Relaxed point defects in Fe3Ni5 (I4/mmm)

Each is one defect in a periodic cell, named by the atoms that it adds and removes. Nearby atoms may have rearranged, and its site needn't be the most stable one. Unless it was free, the lattice is the bulk crystal's, which may come from another functional.

One Fe vacancy (Fe26Ni45, net moment 108.3 μB), relaxed in r2SCAN:
71
Lattice="-5.2971 -5.2971 -7.0636 -5.2971 5.2971 -7.0636 5.2971 5.2971 -7.0636" pbc="T T T"
Fe -3.635 3.635 -17.653
Ni -7.054 1.779 -15.879
Ni -3.54 1.779 -15.879
Ni -1.779 3.54 -15.879
Ni -1.779 7.054 -15.879
Ni -5.297 3.549 -15.846
Ni -3.549 5.297 -15.846
Ni -5.297 1.766 -14.121
Ni -1.774 1.774 -14.14
Fe -3.529 3.529 -14.115
Ni -1.766 5.297 -14.121
Ni -8.838 0 -12.406
Ni -5.297 0 -12.388
Ni -1.756 0 -12.406
Ni -7.078 1.759 -12.373
Ni -3.517 1.759 -12.373
Ni 0 1.756 -12.406
Ni -5.297 3.524 -12.375
Ni -1.759 3.517 -12.373
Ni -3.524 5.297 -12.375
Ni 0 5.297 -12.388
Ni -1.759 7.078 -12.373
Ni 0 8.838 -12.406
Fe -5.297 -1.764 -10.587
Fe -1.662 -1.662 -10.589
Fe -7.069 0 -10.602
Fe -3.525 0 -10.602
Fe -1.662 1.662 -10.589
Fe 1.662 1.662 -10.589
Fe -5.297 1.764 -10.587
Fe -3.519 3.519 -10.598
Fe 0 3.525 -10.602
Fe -1.764 5.297 -10.587
Fe 1.764 5.297 -10.587
Fe 0 7.069 -10.602
Ni -5.297 -3.525 -8.81
Ni -3.518 -1.757 -8.816
Ni -5.297 0 -8.802
Ni -1.748 0 -8.783
Ni 0 1.748 -8.783
Ni -3.518 1.757 -8.816
Ni -5.297 3.525 -8.81
Ni -1.757 3.518 -8.816
Ni 1.757 3.518 -8.816
Ni -3.525 5.297 -8.81
Ni 0 5.297 -8.802
Ni 3.525 5.297 -8.81
Ni -3.523 -3.523 -7.076
Fe -5.297 -1.774 -7.065
Fe -1.768 -1.768 -7.052
Ni -3.532 0 -7.057
Fe -5.297 1.774 -7.065
Fe -1.768 1.768 -7.052
Fe 1.768 1.768 -7.052
Ni -3.523 3.523 -7.076
Ni 0 3.532 -7.057
Ni 3.523 3.523 -7.076
Fe -1.774 5.297 -7.065
Fe 1.774 5.297 -7.065
Ni 0 0 -7.047
Ni -3.538 -1.781 -5.31
Ni -1.773 0 -5.312
Ni -3.538 1.781 -5.31
Ni 0 1.773 -5.312
Ni -1.781 3.538 -5.31
Ni 1.781 3.538 -5.31
Fe -1.778 -1.778 -3.534
Fe 0 0 -3.526
Fe -1.778 1.778 -3.534
Fe 1.778 1.778 -3.534
Fe 0 0 -0.009

One Ni vacancy (Fe27Ni44, net moment 109.6 μB), relaxed in r2SCAN:
71
Lattice="-5.2971 -5.2971 -7.0636 -5.2971 5.2971 -7.0636 5.2971 5.2971 -7.0636" pbc="T T T"
Fe -3.53 3.53 -17.655
Ni -7.064 1.77 -15.861
Ni -3.53 1.77 -15.861
Ni -5.297 3.52 -15.877
Ni -1.77 3.53 -15.861
Ni -3.52 5.297 -15.877
Ni -1.77 7.064 -15.861
Ni -5.297 1.788 -14.127
Ni -1.77 1.77 -14.127
Fe -3.581 3.581 -14.127
Ni -1.788 5.297 -14.127
Ni -8.831 0 -12.389
Ni -5.297 0 -12.396
Ni -1.764 0 -12.389
Ni -7.064 1.77 -12.394
Ni -3.53 1.77 -12.394
Ni 0 1.764 -12.389
Ni -5.297 3.52 -12.377
Ni -1.77 3.53 -12.394
Ni -3.52 5.297 -12.377
Ni 0 5.297 -12.396
Ni -1.77 7.064 -12.394
Ni 0 8.831 -12.389
Fe -5.297 -1.763 -10.587
Fe -1.768 -1.768 -10.591
Fe -7.06 0 -10.604
Fe -3.534 0 -10.604
Fe 0 0 -10.571
Fe -5.297 1.763 -10.587
Fe -1.768 1.768 -10.591
Fe 1.768 1.768 -10.591
Fe -3.53 3.53 -10.6
Fe 0 3.534 -10.604
Fe -1.763 5.297 -10.587
Fe 1.763 5.297 -10.587
Fe 0 7.06 -10.604
Ni -5.297 -3.533 -8.802
Ni -3.527 -1.767 -8.797
Ni -5.297 0 -8.795
Ni -1.777 0 -8.814
Ni -3.527 1.767 -8.797
Ni 0 1.777 -8.814
Ni -5.297 3.533 -8.802
Ni -1.767 3.527 -8.797
Ni 1.767 3.527 -8.797
Ni -3.533 5.297 -8.802
Ni 0 5.297 -8.795
Ni 3.533 5.297 -8.802
Ni -3.527 -3.527 -7.064
Fe -5.297 -1.765 -7.064
Fe -1.716 -1.716 -7.064
Ni -3.509 0 -7.064
Fe -1.716 1.716 -7.064
Fe 1.716 1.716 -7.064
Fe -5.297 1.765 -7.064
Ni -3.527 3.527 -7.064
Ni 0 3.509 -7.064
Ni 3.527 3.527 -7.064
Fe -1.765 5.297 -7.064
Fe 1.765 5.297 -7.064
Ni -3.527 -1.767 -5.33
Ni -1.777 0 -5.314
Ni -3.527 1.767 -5.33
Ni 0 1.777 -5.314
Ni -1.767 3.527 -5.33
Ni 1.767 3.527 -5.33
Fe 0 0 -3.556
Fe -1.768 -1.768 -3.536
Fe -1.768 1.768 -3.536
Fe 1.768 1.768 -3.536
Fe 0 0 0
